Relaxed surfaces of TiInSBr5 (P2/m)

Miller indices refer to the conventional cell with roughly a = 6.5 Å, b = 11.1 Å, c = 6.5 Å, beta = 109.0°. A slab's termination, or an adsorbate's site, needn't be the most stable one. Unless it was free, the lattice is the bulk crystal's, which may come from another functional.

A (001) slab (20 Br, 4 In, 4 S and 4 Ti atoms), relaxed in r2SCAN+rVV10:
32
Lattice="6.5268 0 0 0 11.3999 0 0 0 24.0707" pbc="T T F"
Br 0.24 5.7 7.348
Br 0.032 1.885 7.401
Br 3.421 3.534 7.427
Br 3.421 7.866 7.427
Br 0.032 9.515 7.401
S 3.647 0 7.549
Ti 4.518 1.579 8.922
In 1.253 3.779 8.92
In 1.253 7.621 8.92
Ti 4.518 9.821 8.922
S 5.389 0 10.301
Br 2.468 1.874 10.429
Br 5.606 3.541 10.41
Br 5.606 7.858 10.41
Br 2.468 9.526 10.429
Br 2.261 5.7 10.499
Br 4.553 1.874 13.642
Br 4.76 5.7 13.571
Br 4.553 9.526 13.642
Br 1.414 3.541 13.661
Br 1.414 7.858 13.661
S 1.631 0 13.77
Ti 2.502 1.579 15.148
Ti 2.502 9.821 15.148
In 5.767 3.779 15.151
In 5.767 7.621 15.151
S 3.373 0 16.521
Br 3.599 3.534 16.644
Br 3.599 7.866 16.644
Br 0.461 1.885 16.67
Br 0.253 5.7 16.723
Br 0.461 9.515 16.67

A (001) slab with H added as an adsorbate (20 Br, 1 H, 4 In, 4 S and 4 Ti atoms, net moment 1 μB), relaxed in r2SCAN+rVV10 with the first 16 atoms held:
33
Lattice="6.5268 0 0 0 11.3999 0 0 0 24.0707" pbc="T T F"
Br 0.24 5.7 6.098
Br 0.032 1.885 6.151
Br 3.421 3.534 6.177
Br 3.421 7.866 6.177
Br 0.032 9.515 6.151
S 3.647 0 6.299
Ti 4.518 1.579 7.672
In 1.253 3.779 7.67
In 1.253 7.621 7.67
Ti 4.518 9.821 7.672
S 5.389 0 9.051
Br 2.468 1.874 9.179
Br 5.606 3.541 9.16
Br 2.261 5.7 9.249
Br 5.606 7.858 9.16
Br 2.468 9.526 9.179
Br 4.658 1.719 12.269
H 4.958 0.248 12.384
Br 4.964 5.673 12.441
Br 4.651 9.575 12.374
Br 1.496 3.528 12.487
Br 1.518 7.828 12.507
S 1.635 11.38 12.527
Ti 2.501 1.465 14.005
In 5.912 7.711 13.996
Ti 2.542 9.905 14.001
In 6.075 3.942 14.166
S 3.673 0.012 15.269
Br 3.789 3.536 15.323
Br 3.742 7.853 15.416
Br 0.571 1.887 15.588
Br 0.569 9.572 15.57
Br 0.463 5.832 15.688

A (001) slab with H added as an adsorbate (20 Br, 1 H, 4 In, 4 S and 4 Ti atoms, net moment 1 μB), relaxed in r2SCAN+rVV10 with the first 16 atoms held:
33
Lattice="6.5268 0 0 0 11.3999 0 0 0 24.0707" pbc="T T F"
Br 0.24 5.7 6.098
Br 0.032 1.885 6.151
Br 3.421 3.534 6.177
Br 3.421 7.866 6.177
Br 0.032 9.515 6.151
S 3.647 0 6.299
Ti 4.518 1.579 7.672
In 1.253 3.779 7.67
In 1.253 7.621 7.67
Ti 4.518 9.821 7.672
S 5.389 0 9.051
Br 2.468 1.874 9.179
Br 5.606 3.541 9.16
Br 2.261 5.7 9.249
Br 5.606 7.858 9.16
Br 2.468 9.526 9.179
Br 4.647 5.698 12.161
Br 4.583 1.88 12.428
Br 4.604 9.501 12.434
Br 1.346 3.581 12.472
Br 1.374 7.785 12.47
S 1.59 11.381 12.577
H 3.329 5.795 12.736
Ti 2.563 1.468 13.982
Ti 2.576 9.905 13.985
In 5.855 3.529 14.113
In 5.87 7.831 14.103
Br 3.603 3.639 15.385
Br 0.236 5.682 15.442
Br 3.619 7.737 15.385
S 3.549 11.39 15.383
Br 0.567 1.817 15.645
Br 0.58 9.542 15.642

A (001) slab (20 Br, 4 In, 4 S and 4 Ti atoms), relaxed in HSE06+D4 with the first 16 atoms held:
32
Lattice="6.5268 0 0 0 11.3999 0 0 0 24.0707" pbc="T T F"
Br 0.24 5.7 6.098
Br 0.032 1.885 6.151
Br 3.421 3.534 6.177
Br 3.421 7.866 6.177
Br 0.032 9.515 6.151
S 3.647 0 6.299
Ti 4.518 1.579 7.672
In 1.253 3.779 7.67
In 1.253 7.621 7.67
Ti 4.518 9.821 7.672
S 5.389 0 9.051
Br 2.468 1.874 9.179
Br 5.606 3.541 9.16
Br 2.261 5.7 9.249
Br 5.606 7.858 9.16
Br 2.468 9.526 9.179
Br 4.548 1.873 12.429
Br 4.777 5.7 12.362
Br 4.548 9.527 12.429
Br 1.417 3.519 12.45
Br 1.417 7.881 12.45
S 1.643 0 12.562
Ti 2.508 1.571 13.929
In 5.771 3.771 13.927
In 5.771 7.629 13.927
Ti 2.508 9.829 13.929
S 3.372 0 15.29
Br 0.477 1.887 15.443
Br 3.608 3.515 15.416
Br 3.608 7.885 15.416
Br 0.477 9.512 15.443
Br 0.247 5.7 15.486
